Relaxed surfaces of ZrNb3C4 (Cmmm)

Miller indices refer to the conventional cell with roughly a = 9.1 Å, b = 6.4 Å, c = 3.2 Å. A slab's termination, or an adsorbate's site, needn't be the most stable one. Unless it was free, the lattice is the bulk crystal's, which may come from another functional.

A (100) slab (12 C, 9 Nb and 3 Zr atoms), relaxed in r2SCAN with the first 8 atoms held:
24
Lattice="3.2056 0 0 0 6.4206 0 0 0 26.3535" pbc="T T F"
Zr 0 0 12.028
C 1.603 1.652 12.028
Nb 0 3.21 12.028
C 1.603 4.769 12.028
C 0 0 14.325
Nb 1.603 1.605 14.292
C 0 3.21 14.259
Nb 1.603 4.815 14.292
C 1.603 1.54 7.488
Zr 0 3.21 7.528
C 1.603 4.88 7.488
Nb 0 0 7.669
C 0 0 9.712
Nb 1.603 1.675 9.792
C 0 3.21 9.755
Nb 1.603 4.746 9.792
Nb 0 0 16.539
Zr 0 3.21 16.521
C 1.603 1.569 16.584
C 1.603 4.852 16.584
Nb 1.603 1.593 18.676
Nb 1.603 4.828 18.676
C 0 0 18.839
C 0 3.21 18.861

A (021) slab (20 C, 15 Nb and 5 Zr atoms), relaxed in r2SCAN:
40
Lattice="6.4098 0 0 0.0122 6.4098 0 0 0 24.1391" pbc="T T F"
C 1.577 1.574 7.496
C 4.846 1.576 7.539
Zr 3.215 3.209 7.546
C 1.585 4.843 7.539
C 4.852 4.842 7.522
Nb 0.007 0.007 7.688
Nb 6.413 3.224 7.701
Nb 3.236 6.407 7.701
C 6.41 6.398 9.74
Zr 1.628 1.625 9.85
Nb 4.784 1.654 9.832
C 3.237 3.231 9.782
C 6.408 3.235 9.789
Nb 1.663 4.781 9.832
Nb 4.8 4.791 9.835
C 3.247 6.401 9.789
C 4.809 4.8 12.029
Zr 0.009 0.009 12.07
Nb 3.214 0.009 12.07
C 1.631 1.628 12.111
C 4.801 1.631 12.07
Nb 0.015 3.214 12.07
Nb 3.22 3.214 12.07
C 1.64 4.797 12.07
C 3.194 0.027 14.35
Nb 1.641 1.638 14.304
Nb 4.778 1.647 14.307
C 0.033 3.194 14.35
Nb 1.656 4.775 14.307
Zr 4.813 4.803 14.289
C 0.031 0.031 14.399
C 3.203 3.197 14.357
Nb 3.205 0.021 16.438
Nb 0.027 3.205 16.438
Nb 0.012 0.012 16.451
C 1.589 1.586 16.617
C 4.856 1.586 16.6
Zr 3.226 3.22 16.593
C 1.595 4.853 16.6
C 4.864 4.855 16.643
